Relaxed structures from a DFT study of GaMe3 adsorbed on bare C54-TiSi2(001)

They can include metastable forms and reference structures, such as a clean host or a free molecule. Learned potentials proposed many of the starting structures, and made any amorphous part.

A slab (C3GaH9Si64Ti32), relaxed in r2SCAN+rVV10 with the first 48 atoms held:
109
Lattice="12.5473 0 0 -1.763 12.492 0 0 0 27" pbc="T T F"
Si 4.962 0.254 5
Ti 2.242 0.781 5
Si 12.07 1.307 5
Si 9.447 1.816 5
Ti 6.727 2.342 5
Si 4.008 2.869 5
Si 1.384 3.377 5
Ti 11.212 3.904 5
Si 8.493 4.43 5
Si 5.869 4.939 5
Ti 3.15 5.465 5
Si 0.43 5.992 5
Si 10.354 6.5 5
Ti 7.635 7.027 5
Si 4.915 7.553 5
Si 2.292 8.062 5
Ti -0.428 8.588 5
Si 9.4 9.115 5
Si 6.776 9.623 5
Ti 4.057 10.15 5
Si 1.337 10.676 5
Si -1.286 11.184 5
Ti 8.542 11.711 5
Si 5.822 12.238 5
Ti 0 0 7.127
Si 9.828 0.527 7.127
Si 7.204 1.035 7.127
Ti 4.485 1.562 7.127
Si 1.765 2.088 7.127
Si 11.689 2.596 7.127
Ti 8.97 3.123 7.127
Si 6.25 3.65 7.127
Si 3.627 4.158 7.127
Ti 0.907 4.684 7.127
Si 10.735 5.211 7.127
Si 8.112 5.719 7.127
Ti 5.392 6.246 7.127
Si 2.673 6.773 7.127
Si 0.049 7.281 7.127
Ti 9.877 7.808 7.127
Si 7.157 8.334 7.127
Si 4.534 8.842 7.127
Ti 1.815 9.369 7.127
Si -0.905 9.896 7.127
Si 9.019 10.404 7.127
Ti 6.299 10.931 7.127
Si 3.58 11.457 7.127
Si 0.956 11.965 7.127
Si 0.909 1.08 9.248
Ti 2.706 3.114 9.237
Ti 11.657 6.245 9.239
Si 0.919 8.276 9.227
Ti 8.083 9.371 9.246
Ti 4.516 12.489 9.248
Si 3.535 0.555 9.344
Ti 10.758 1.563 9.325
Si 8.058 2.05 9.264
Si 5.429 2.533 9.293
Si -0.039 3.703 9.279
Si 9.874 4.19 9.261
Si 4.49 5.175 9.264
Si 1.853 5.667 9.281
Si 8.934 6.829 9.293
Si 6.307 7.318 9.265
Ti 3.613 7.8 9.323
Si 10.826 8.814 9.337
Si 5.346 9.946 9.297
Si 2.716 10.441 9.291
Ti 0.028 10.917 9.311
Si 9.873 11.422 9.302
Si 7.258 11.911 9.298
Ti 7.181 4.685 9.357
Si 0.56 9.372 11.298
Si 11.296 0.122 11.399
Ti 8.577 0.726 11.404
Ti 0.365 2.389 11.381
Si 10.235 3.067 11.385
Si 7.722 3.163 11.391
Ti 5.004 3.846 11.385
Si 2.267 4.323 11.437
Si -0.444 5.034 11.434
Ti 9.355 5.517 11.386
Si 6.635 6.205 11.394
Si 4.118 6.297 11.394
Ti 1.443 6.968 11.386
Ti 5.79 8.646 11.402
Si 3.095 9.251 11.376
Si -0.487 12.426 11.373
Si 5.778 1.179 11.463
Si 3.063 1.936 11.467
Si 11.269 7.406 11.468
Si 8.604 8.196 11.455
Ti 10.516 10.163 11.55
Si 7.712 10.576 11.458
Si 4.893 11.296 11.464
Ti 2.088 11.676 11.554
H 10.21 9.67 13.574
H 2.712 11.476 13.56
Ga -0.172 11.583 13.662
C -1.398 9.995 14.079
C 1.784 11.181 14.102
H -0.825 9.083 14.245
H 1.911 10.123 14.333
H -0.064 0.907 14.478
H 1.593 1.557 14.465
C 0.983 0.679 14.694
H 10.745 10.337 15.037
H 1.892 11.762 15.023
H 1.069 0.481 15.766

A slab (C3GaH9Si64Ti32), relaxed in r2SCAN+rVV10 with the first 48 atoms held:
109
Lattice="12.5473 0 0 -1.763 12.492 0 0 0 27" pbc="T T F"
Si 4.962 0.254 5
Ti 2.242 0.781 5
Si 12.07 1.307 5
Si 9.447 1.816 5
Ti 6.727 2.342 5
Si 4.008 2.869 5
Si 1.384 3.377 5
Ti 11.212 3.904 5
Si 8.493 4.43 5
Si 5.869 4.939 5
Ti 3.15 5.465 5
Si 0.43 5.992 5
Si 10.354 6.5 5
Ti 7.635 7.027 5
Si 4.915 7.553 5
Si 2.292 8.062 5
Ti -0.428 8.588 5
Si 9.4 9.115 5
Si 6.776 9.623 5
Ti 4.057 10.15 5
Si 1.337 10.676 5
Si -1.286 11.184 5
Ti 8.542 11.711 5
Si 5.822 12.238 5
Ti 0 0 7.127
Si 9.828 0.527 7.127
Si 7.204 1.035 7.127
Ti 4.485 1.562 7.127
Si 1.765 2.088 7.127
Si 11.689 2.596 7.127
Ti 8.97 3.123 7.127
Si 6.25 3.65 7.127
Si 3.627 4.158 7.127
Ti 0.907 4.684 7.127
Si 10.735 5.211 7.127
Si 8.112 5.719 7.127
Ti 5.392 6.246 7.127
Si 2.673 6.773 7.127
Si 0.049 7.281 7.127
Ti 9.877 7.808 7.127
Si 7.157 8.334 7.127
Si 4.534 8.842 7.127
Ti 1.815 9.369 7.127
Si -0.905 9.896 7.127
Si 9.019 10.404 7.127
Ti 6.299 10.931 7.127
Si 3.58 11.457 7.127
Si 0.956 11.965 7.127
Ti 6.269 0.003 9.246
Ti 2.702 3.12 9.248
Si 9.879 4.203 9.248
Ti -0.871 6.237 9.238
Ti 8.08 9.368 9.239
Si 9.888 11.399 9.227
Si 3.531 0.578 9.297
Si 0.902 1.071 9.291
Ti 10.761 1.548 9.31
Si 8.057 2.054 9.302
Si 5.444 2.542 9.298
Si -0.043 3.678 9.344
Ti 7.181 4.686 9.325
Si 4.481 5.173 9.265
Si 1.852 5.657 9.293
Si 8.93 6.826 9.28
Si 6.296 7.312 9.26
Si 0.912 8.299 9.264
Si 10.823 8.79 9.281
Si 5.356 9.952 9.293
Si 2.729 10.441 9.265
Ti 0.035 10.923 9.323
Si 7.248 11.937 9.336
Ti 3.604 7.808 9.357
Si 11.293 0.004 11.297
Si 10.247 3.056 11.372
Si 7.72 3.245 11.399
Ti 5 3.849 11.404
Ti 9.336 5.512 11.382
Si 6.659 6.191 11.385
Si 4.145 6.286 11.392
Ti 1.426 6.969 11.385
Si 11.236 7.447 11.437
Si 8.527 8.159 11.435
Ti 5.778 8.641 11.386
Si 3.057 9.327 11.394
Si 0.54 9.42 11.394
Ti 10.413 10.092 11.387
Ti 2.213 11.769 11.403
Si -0.483 12.374 11.376
Ti 8.7 0.793 11.548
Si 5.898 1.207 11.459
Si 3.08 1.926 11.463
Si 2.198 4.303 11.462
Si -0.515 5.059 11.467
Si 7.691 10.531 11.467
Si 5.025 11.319 11.454
Ti 0.275 2.306 11.554
H 8.384 0.318 13.576
H 0.894 2.105 13.564
Ga 10.56 2.217 13.666
C 9.327 0.634 14.081
C -0.034 1.804 14.104
H 8.13 12.209 14.246
H 0.092 0.744 14.324
H 10.562 4.691 14.442
H 8.907 4.039 14.466
C 9.955 3.815 14.684
H 8.923 0.974 15.04
H 0.076 2.376 15.031
H 10.042 3.631 15.759

A slab (C3GaH9Si64Ti32), relaxed in r2SCAN+rVV10 with the first 48 atoms held:
109
Lattice="12.5473 0 0 -1.763 12.492 0 0 0 27" pbc="T T F"
Si 4.962 0.254 5
Ti 2.242 0.781 5
Si 12.07 1.307 5
Si 9.447 1.816 5
Ti 6.727 2.342 5
Si 4.008 2.869 5
Si 1.384 3.377 5
Ti 11.212 3.904 5
Si 8.493 4.43 5
Si 5.869 4.939 5
Ti 3.15 5.465 5
Si 0.43 5.992 5
Si 10.354 6.5 5
Ti 7.635 7.027 5
Si 4.915 7.553 5
Si 2.292 8.062 5
Ti -0.428 8.588 5
Si 9.4 9.115 5
Si 6.776 9.623 5
Ti 4.057 10.15 5
Si 1.337 10.676 5
Si -1.286 11.184 5
Ti 8.542 11.711 5
Si 5.822 12.238 5
Ti 0 0 7.127
Si 9.828 0.527 7.127
Si 7.204 1.035 7.127
Ti 4.485 1.562 7.127
Si 1.765 2.088 7.127
Si 11.689 2.596 7.127
Ti 8.97 3.123 7.127
Si 6.25 3.65 7.127
Si 3.627 4.158 7.127
Ti 0.907 4.684 7.127
Si 10.735 5.211 7.127
Si 8.112 5.719 7.127
Ti 5.392 6.246 7.127
Si 2.673 6.773 7.127
Si 0.049 7.281 7.127
Ti 9.877 7.808 7.127
Si 7.157 8.334 7.127
Si 4.534 8.842 7.127
Ti 1.815 9.369 7.127
Si -0.905 9.896 7.127
Si 9.019 10.404 7.127
Ti 6.299 10.931 7.127
Si 3.58 11.457 7.127
Si 0.956 11.965 7.127
Si 0.909 1.08 9.248
Ti 2.706 3.114 9.238
Ti 11.657 6.245 9.24
Si 0.918 8.276 9.227
Ti 8.083 9.372 9.246
Ti 4.516 12.489 9.248
Si 3.535 0.555 9.343
Ti 10.758 1.563 9.325
Si 8.059 2.05 9.265
Si 5.429 2.534 9.293
Si -0.04 3.703 9.28
Si 9.873 4.19 9.261
Si 4.49 5.176 9.264
Si 1.853 5.667 9.28
Si 8.934 6.829 9.293
Si 6.307 7.318 9.265
Ti 3.612 7.8 9.323
Si 10.825 8.814 9.336
Si 5.345 9.947 9.297
Si 2.716 10.441 9.291
Ti 0.028 10.917 9.31
Si 9.872 11.422 9.302
Si 7.258 11.911 9.298
Ti 7.181 4.685 9.357
Si 0.56 9.373 11.298
Si 11.298 0.122 11.398
Ti 8.578 0.727 11.404
Ti 0.366 2.389 11.382
Si 10.236 3.068 11.385
Si 7.722 3.163 11.392
Ti 5.004 3.846 11.385
Si 2.267 4.324 11.437
Si -0.443 5.035 11.435
Ti 9.355 5.518 11.386
Si 6.635 6.205 11.394
Si 4.118 6.297 11.394
Ti 1.443 6.969 11.386
Ti 5.79 8.646 11.403
Si 3.094 9.252 11.376
Si -0.485 12.426 11.371
Si 5.779 1.179 11.462
Si 3.063 1.936 11.467
Si 11.269 7.408 11.468
Si 8.604 8.197 11.455
Ti 10.515 10.163 11.547
Si 7.711 10.577 11.458
Si 4.894 11.296 11.464
Ti 2.089 11.676 11.553
H 10.209 9.682 13.576
H 2.712 11.487 13.562
Ga -0.171 11.59 13.665
C -1.397 10.003 14.081
C 1.785 11.186 14.104
H -0.827 9.088 14.246
H 1.915 10.128 14.331
H 1.581 1.575 14.434
H -0.07 0.91 14.469
C 0.981 0.695 14.681
H 10.745 10.34 15.041
H 1.894 11.764 15.027
H 1.076 0.516 15.756

A slab (C3GaH9Si64Ti32), relaxed in r2SCAN+rVV10 with the first 48 atoms held:
109
Lattice="12.5473 0 0 -1.763 12.492 0 0 0 27" pbc="T T F"
Si 4.962 0.254 5
Ti 2.242 0.781 5
Si 12.07 1.307 5
Si 9.447 1.816 5
Ti 6.727 2.342 5
Si 4.008 2.869 5
Si 1.384 3.377 5
Ti 11.212 3.904 5
Si 8.493 4.43 5
Si 5.869 4.939 5
Ti 3.15 5.465 5
Si 0.43 5.992 5
Si 10.354 6.5 5
Ti 7.635 7.027 5
Si 4.915 7.553 5
Si 2.292 8.062 5
Ti -0.428 8.588 5
Si 9.4 9.115 5
Si 6.776 9.623 5
Ti 4.057 10.15 5
Si 1.337 10.676 5
Si -1.286 11.184 5
Ti 8.542 11.711 5
Si 5.822 12.238 5
Ti 0 0 7.127
Si 9.828 0.527 7.127
Si 7.204 1.035 7.127
Ti 4.485 1.562 7.127
Si 1.765 2.088 7.127
Si 11.689 2.596 7.127
Ti 8.97 3.123 7.127
Si 6.25 3.65 7.127
Si 3.627 4.158 7.127
Ti 0.907 4.684 7.127
Si 10.735 5.211 7.127
Si 8.112 5.719 7.127
Ti 5.392 6.246 7.127
Si 2.673 6.773 7.127
Si 0.049 7.281 7.127
Ti 9.877 7.808 7.127
Si 7.157 8.334 7.127
Si 4.534 8.842 7.127
Ti 1.815 9.369 7.127
Si -0.905 9.896 7.127
Si 9.019 10.404 7.127
Ti 6.299 10.931 7.127
Si 3.58 11.457 7.127
Si 0.956 11.965 7.127
Si 0.909 1.08 9.248
Ti 2.706 3.114 9.238
Ti 11.657 6.245 9.24
Si 0.918 8.276 9.227
Ti 8.083 9.372 9.246
Ti 4.516 12.489 9.248
Si 3.535 0.555 9.343
Ti 10.758 1.563 9.326
Si 8.058 2.05 9.264
Si 5.429 2.534 9.293
Si -0.039 3.703 9.28
Si 9.873 4.19 9.261
Si 4.49 5.175 9.264
Si 1.853 5.667 9.28
Si 8.934 6.829 9.293
Si 6.307 7.318 9.265
Ti 3.612 7.8 9.323
Si 10.825 8.814 9.336
Si 5.345 9.947 9.297
Si 2.716 10.441 9.291
Ti 0.028 10.917 9.31
Si 9.872 11.422 9.302
Si 7.258 11.911 9.298
Ti 7.181 4.685 9.357
Si 0.56 9.372 11.298
Si 11.298 0.121 11.398
Ti 8.578 0.726 11.404
Ti 0.366 2.389 11.382
Si 10.235 3.068 11.385
Si 7.722 3.163 11.392
Ti 5.004 3.846 11.385
Si 2.267 4.324 11.437
Si -0.443 5.035 11.435
Ti 9.355 5.518 11.386
Si 6.635 6.204 11.394
Si 4.118 6.297 11.394
Ti 1.443 6.969 11.387
Ti 5.79 8.646 11.402
Si 3.094 9.252 11.376
Si -0.486 12.426 11.371
Si 5.779 1.179 11.463
Si 3.063 1.936 11.467
Si 11.269 7.407 11.468
Si 8.604 8.196 11.454
Ti 10.515 10.163 11.548
Si 7.711 10.576 11.458
Si 4.893 11.296 11.464
Ti 2.089 11.676 11.553
H 10.204 9.683 13.575
H 2.708 11.483 13.563
Ga -0.174 11.59 13.666
C -1.401 10.003 14.08
C 1.781 11.184 14.105
H -0.832 9.088 14.246
H 1.909 10.125 14.33
H 1.585 1.572 14.444
H -0.071 0.917 14.46
C 0.977 0.695 14.682
H 10.741 10.341 15.04
H 1.891 11.76 15.029
H 1.059 0.511 15.757

A slab (C3GaH9Si64Ti32), relaxed in r2SCAN+rVV10 with the first 48 atoms held:
109
Lattice="12.5473 0 0 -1.763 12.492 0 0 0 27" pbc="T T F"
Si 4.962 0.254 5
Ti 2.242 0.781 5
Si 12.07 1.307 5
Si 9.447 1.816 5
Ti 6.727 2.342 5
Si 4.008 2.869 5
Si 1.384 3.377 5
Ti 11.212 3.904 5
Si 8.493 4.43 5
Si 5.869 4.939 5
Ti 3.15 5.465 5
Si 0.43 5.992 5
Si 10.354 6.5 5
Ti 7.635 7.027 5
Si 4.915 7.553 5
Si 2.292 8.062 5
Ti -0.428 8.588 5
Si 9.4 9.115 5
Si 6.776 9.623 5
Ti 4.057 10.15 5
Si 1.337 10.676 5
Si -1.286 11.184 5
Ti 8.542 11.711 5
Si 5.822 12.238 5
Ti 0 0 7.127
Si 9.828 0.527 7.127
Si 7.204 1.035 7.127
Ti 4.485 1.562 7.127
Si 1.765 2.088 7.127
Si 11.689 2.596 7.127
Ti 8.97 3.123 7.127
Si 6.25 3.65 7.127
Si 3.627 4.158 7.127
Ti 0.907 4.684 7.127
Si 10.735 5.211 7.127
Si 8.112 5.719 7.127
Ti 5.392 6.246 7.127
Si 2.673 6.773 7.127
Si 0.049 7.281 7.127
Ti 9.877 7.808 7.127
Si 7.157 8.334 7.127
Si 4.534 8.842 7.127
Ti 1.815 9.369 7.127
Si -0.905 9.896 7.127
Si 9.019 10.404 7.127
Ti 6.299 10.931 7.127
Si 3.58 11.457 7.127
Si 0.956 11.965 7.127
Si 0.895 1.085 9.249
Si 5.403 2.6 9.249
Ti 2.683 3.133 9.239
Ti -0.873 6.238 9.237
Si 3.537 0.598 9.276
Ti 10.751 1.566 9.326
Si 8.06 2.058 9.295
Si -0.041 3.7 9.285
Si 9.876 4.193 9.257
Ti 7.177 4.701 9.345
Si 4.461 5.21 9.265
Si 1.861 5.677 9.285
Si 8.934 6.816 9.275
Si 6.304 7.337 9.277
Ti 3.607 7.792 9.273
Si 0.916 8.274 9.254
Si 10.834 8.774 9.275
Ti 8.102 9.355 9.254
Si 5.364 9.916 9.305
Si 2.723 10.375 9.271
Ti 0.03 10.919 9.332
Si 9.889 11.451 9.256
Si 7.213 11.898 9.359
Ti 4.492 12.464 9.392
Si 5.726 1.47 11.337
Ti 2.074 11.718 11.346
Si 11.313 0.086 11.386
Ti 0.374 2.404 11.386
Si 10.264 3.082 11.386
Si 7.76 3.228 11.415
Ti 4.996 3.932 11.392
Ti 9.355 5.512 11.39
Si 6.628 6.207 11.401
Si 4.109 6.404 11.387
Ti 1.438 6.952 11.408
Si 11.291 7.449 11.442
Si 8.722 8.118 11.405
Ti 5.835 8.688 11.447
Si 3.103 9.152 11.369
Si 0.618 9.383 11.39
Ti 10.569 10.152 11.358
Si -0.504 12.485 11.375
Ti 8.59 0.744 11.457
Si 3.101 1.94 11.46
Si 2.28 4.309 11.452
Si -0.473 5.064 11.458
Si 8.013 10.551 11.455
Si 4.501 11.171 11.736
Ga 6.431 10.875 13.214
C 3.383 11.651 13.378
H 2.28 11.877 13.383
H 8.597 1.103 13.613
H 5.874 8.304 13.749
H 5.58 0.024 13.884
H 3.469 10.772 14.024
C 8.571 0.126 14.141
C 6.111 9.232 14.303
H 9.54 0.042 14.636
H 7.795 0.264 14.897
H 7.017 9.008 14.866
H 5.277 9.385 14.99

A slab (C3GaH9Si64Ti32), relaxed in r2SCAN+rVV10 with the first 48 atoms held:
109
Lattice="12.5473 0 0 -1.763 12.492 0 0 0 27" pbc="T T F"
Si 4.962 0.254 5
Ti 2.242 0.781 5
Si 12.07 1.307 5
Si 9.447 1.816 5
Ti 6.727 2.342 5
Si 4.008 2.869 5
Si 1.384 3.377 5
Ti 11.212 3.904 5
Si 8.493 4.43 5
Si 5.869 4.939 5
Ti 3.15 5.465 5
Si 0.43 5.992 5
Si 10.354 6.5 5
Ti 7.635 7.027 5
Si 4.915 7.553 5
Si 2.292 8.062 5
Ti -0.428 8.588 5
Si 9.4 9.115 5
Si 6.776 9.623 5
Ti 4.057 10.15 5
Si 1.337 10.676 5
Si -1.286 11.184 5
Ti 8.542 11.711 5
Si 5.822 12.238 5
Ti 0 0 7.127
Si 9.828 0.527 7.127
Si 7.204 1.035 7.127
Ti 4.485 1.562 7.127
Si 1.765 2.088 7.127
Si 11.689 2.596 7.127
Ti 8.97 3.123 7.127
Si 6.25 3.65 7.127
Si 3.627 4.158 7.127
Ti 0.907 4.684 7.127
Si 10.735 5.211 7.127
Si 8.112 5.719 7.127
Ti 5.392 6.246 7.127
Si 2.673 6.773 7.127
Si 0.049 7.281 7.127
Ti 9.877 7.808 7.127
Si 7.157 8.334 7.127
Si 4.534 8.842 7.127
Ti 1.815 9.369 7.127
Si -0.905 9.896 7.127
Si 9.019 10.404 7.127
Ti 6.299 10.931 7.127
Si 3.58 11.457 7.127
Si 0.956 11.965 7.127
Ti 6.277 0 9.239
Si 0.9 1.084 9.243
Ti 2.688 3.105 9.225
Si 4.423 5.152 9.243
Ti -0.882 6.247 9.24
Si 3.546 0.568 9.292
Ti 10.752 1.58 9.332
Si 8.053 2.081 9.262
Si 5.425 2.543 9.27
Si -0.056 3.711 9.278
Si 9.857 4.223 9.268
Si 1.842 5.66 9.289
Si 8.914 6.822 9.332
Si 6.358 7.33 9.299
Si 0.942 8.287 9.253
Si 10.852 8.795 9.275
Ti 8.095 9.384 9.25
Si 5.383 9.924 9.318
Si 2.747 10.397 9.258
Ti 0.041 10.934 9.328
Si 9.884 11.448 9.25
Si 7.248 11.935 9.284
Ti 7.134 4.705 9.36
Ti 3.635 7.752 9.43
Si 1.314 0.003 11.366
Si 11.335 0.089 11.379
Ti 8.621 0.773 11.39
Si 3.066 1.886 11.435
Ti 0.334 2.392 11.38
Si 10.228 3.103 11.384
Si 7.681 3.192 11.369
Ti 4.905 3.784 11.352
Si 2.2 4.271 11.418
Si 6.137 6.086 11.354
Ti 1.368 6.975 11.409
Si 11.258 7.45 11.447
Si 8.838 8.322 11.439
Si 3.156 9.327 11.372
Si 0.636 9.432 11.365
Ti 10.576 10.19 11.356
Si 7.783 10.71 11.408
Ti 2.201 11.733 11.385
Si 5.844 1.19 11.457
Si -0.477 5.029 11.454
Ti 9.353 5.537 11.454
Ti 5.969 8.743 11.488
Si 4.973 11.33 11.467
Si 3.752 6.116 11.741
Ga 7.509 7.128 13.079
C 3.1 6.732 13.467
H 2.065 7.152 13.505
H 9.427 5.212 13.624
H 5.701 9.107 13.689
H 3.714 7.531 13.885
C 8.641 5.828 14.102
H 3.083 5.879 14.149
C 6.41 8.408 14.176
H 7.987 5.114 14.604
H 7.097 9.049 14.73
H 9.179 6.418 14.848
H 5.806 7.826 14.876

A slab (C3GaH9Si64Ti32), relaxed in r2SCAN+rVV10 with the first 48 atoms held:
109
Lattice="12.5473 0 0 -1.763 12.492 0 0 0 27" pbc="T T F"
Si 4.962 0.254 5
Ti 2.242 0.781 5
Si 12.07 1.307 5
Si 9.447 1.816 5
Ti 6.727 2.342 5
Si 4.008 2.869 5
Si 1.384 3.377 5
Ti 11.212 3.904 5
Si 8.493 4.43 5
Si 5.869 4.939 5
Ti 3.15 5.465 5
Si 0.43 5.992 5
Si 10.354 6.5 5
Ti 7.635 7.027 5
Si 4.915 7.553 5
Si 2.292 8.062 5
Ti -0.428 8.588 5
Si 9.4 9.115 5
Si 6.776 9.623 5
Ti 4.057 10.15 5
Si 1.337 10.676 5
Si -1.286 11.184 5
Ti 8.542 11.711 5
Si 5.822 12.238 5
Ti 0 0 7.127
Si 9.828 0.527 7.127
Si 7.204 1.035 7.127
Ti 4.485 1.562 7.127
Si 1.765 2.088 7.127
Si 11.689 2.596 7.127
Ti 8.97 3.123 7.127
Si 6.25 3.65 7.127
Si 3.627 4.158 7.127
Ti 0.907 4.684 7.127
Si 10.735 5.211 7.127
Si 8.112 5.719 7.127
Ti 5.392 6.246 7.127
Si 2.673 6.773 7.127
Si 0.049 7.281 7.127
Ti 9.877 7.808 7.127
Si 7.157 8.334 7.127
Si 4.534 8.842 7.127
Ti 1.815 9.369 7.127
Si -0.905 9.896 7.127
Si 9.019 10.404 7.127
Ti 6.299 10.931 7.127
Si 3.58 11.457 7.127
Si 0.956 11.965 7.127
Si 8.07 2.058 9.247
Ti 2.697 3.126 9.239
Si 9.876 4.179 9.246
Ti 11.65 6.228 9.238
Ti 8.087 9.373 9.246
Ti 6.275 0.019 9.256
Si 3.55 0.572 9.271
Si 0.927 1.021 9.27
Ti 10.766 1.557 9.311
Si 5.425 2.578 9.286
Si -0.03 3.673 9.287
Ti 7.179 4.689 9.313
Si 4.457 5.232 9.271
Si 1.842 5.68 9.296
Si 8.902 6.828 9.277
Si 6.268 7.34 9.253
Si 0.817 8.275 9.264
Si 10.861 8.825 9.338
Si 5.324 9.937 9.338
Si 2.801 10.443 9.257
Si 9.899 11.407 9.267
Si 7.268 11.917 9.285
Ti 3.533 7.849 9.376
Ti 0.094 10.883 9.374
Si 1.82 9.368 11.253
Si 11.311 0.078 11.362
Ti 8.685 0.783 11.384
Si 5.917 1.345 11.412
Ti 0.381 2.34 11.388
Si 10.236 3.06 11.368
Si 7.705 3.18 11.361
Ti 5.04 3.922 11.393
Si -0.541 4.914 11.384
Ti 9.25 5.461 11.364
Si 6.639 6.189 11.354
Si 4.111 6.377 11.389
Si 10.999 7.403 11.383
Ti 5.814 8.637 11.417
Si 7.69 10.602 11.447
Ti 2.351 11.899 11.385
Si -0.466 12.372 11.363
Si 3.144 1.955 11.468
Si 2.301 4.282 11.476
Ti 1.27 6.841 11.482
Si 8.484 8.158 11.456
Ti 10.331 10.099 11.458
Si 5.098 11.435 11.502
Si 3.757 9.889 12.618
Ga -0.012 8.616 12.878
H 1.578 6.43 13.64
H 10.62 10.468 13.615
C 0.924 7.225 14.049
C -1 9.973 13.965
H -0.336 10.787 14.257
C 3.514 10.131 14.494
H 0.163 6.699 14.624
H 1.565 7.798 14.721
H 2.612 10.698 14.736
H -1.316 9.428 14.858
H 4.374 10.673 14.894
H 3.459 9.166 15.001

A slab (C3GaH9Si64Ti32), relaxed in rev-vdW-DF2 with the first 48 atoms held:
109
Lattice="12.6175 0 0 -1.7729 12.5619 0 0 0 27.1512" pbc="T T F"
Si 4.99 0.255 5.028
Ti 2.255 0.785 5.028
Si 12.138 1.314 5.028
Si 9.5 1.826 5.028
Ti 6.765 2.355 5.028
Si 4.03 2.885 5.028
Si 1.392 3.396 5.028
Ti 11.275 3.926 5.028
Si 8.541 4.455 5.028
Si 5.902 4.967 5.028
Ti 3.168 5.496 5.028
Si 0.432 6.026 5.028
Si 10.412 6.536 5.028
Ti 7.678 7.066 5.028
Si 4.942 7.595 5.028
Si 2.305 8.107 5.028
Ti -0.43 8.636 5.028
Si 9.453 9.166 5.028
Si 6.814 9.677 5.028
Ti 4.08 10.207 5.028
Si 1.344 10.736 5.028
Si -1.293 11.247 5.028
Ti 8.59 11.777 5.028
Si 5.855 12.306 5.028
Ti 0 0 7.167
Si 9.883 0.53 7.167
Si 7.244 1.041 7.167
Ti 4.51 1.571 7.167
Si 1.775 2.1 7.167
Si 11.755 2.611 7.167
Ti 9.02 3.141 7.167
Si 6.285 3.67 7.167
Si 3.647 4.181 7.167
Ti 0.912 4.71 7.167
Si 10.795 5.24 7.167
Si 8.157 5.751 7.167
Ti 5.422 6.281 7.167
Si 2.688 6.811 7.167
Si 0.049 7.322 7.167
Ti 9.932 7.852 7.167
Si 7.197 8.381 7.167
Si 4.559 8.892 7.167
Ti 1.825 9.421 7.167
Si -0.91 9.951 7.167
Si 9.069 10.462 7.167
Ti 6.334 10.992 7.167
Si 3.6 11.521 7.167
Si 0.961 12.032 7.167
Ti 6.303 0.004 9.301
Si 3.558 0.578 9.344
Si 0.904 1.071 9.346
Si 5.466 2.56 9.345
Ti 2.717 3.137 9.302
Si 9.926 4.225 9.297
Si 4.508 5.21 9.317
Si 1.854 5.692 9.342
Ti -0.877 6.273 9.291
Si 8.986 6.863 9.328
Si 6.326 7.348 9.314
Si 0.921 8.351 9.316
Si 10.877 8.842 9.329
Ti 8.125 9.42 9.292
Si 5.393 10.005 9.343
Si 2.742 10.493 9.318
Si 9.949 11.469 9.28
Ti 10.822 1.556 9.352
Si 8.105 2.072 9.357
Si -0.033 3.698 9.393
Ti 7.219 4.713 9.371
Ti 3.623 7.852 9.4
Ti 0.036 10.984 9.367
Si 7.279 12.007 9.388
Si 11.348 0.018 11.364
Si 10.31 3.058 11.423
Ti 9.393 5.538 11.433
Ti 1.423 7.014 11.439
Ti 5.821 8.684 11.441
Ti 10.466 10.155 11.439
Si -0.481 12.422 11.444
Si 5.904 1.236 11.518
Si 3.117 1.917 11.52
Si 7.759 3.284 11.47
Ti 5.019 3.879 11.455
Si 2.192 4.334 11.526
Si -0.515 5.078 11.533
Si 6.696 6.205 11.451
Si 4.154 6.34 11.459
Si 11.286 7.501 11.5
Si 8.589 8.193 11.499
Si 3.088 9.361 11.461
Si 0.542 9.495 11.459
Si 7.732 10.592 11.534
Si 5.067 11.376 11.518
Ti 2.231 11.827 11.454
Ti 8.745 0.805 11.597
Ti 0.279 2.312 11.601
H 8.439 0.311 13.624
H 0.908 2.107 13.603
Ga 10.626 2.218 13.741
C 9.381 0.626 14.151
C -0.018 1.812 14.167
H 8.182 12.265 14.315
H 0.108 0.745 14.398
H 8.956 4.059 14.509
H 10.623 4.724 14.467
C 10.013 3.847 14.735
H 8.963 0.962 15.115
H 0.106 2.4 15.091
H 10.107 3.683 15.82
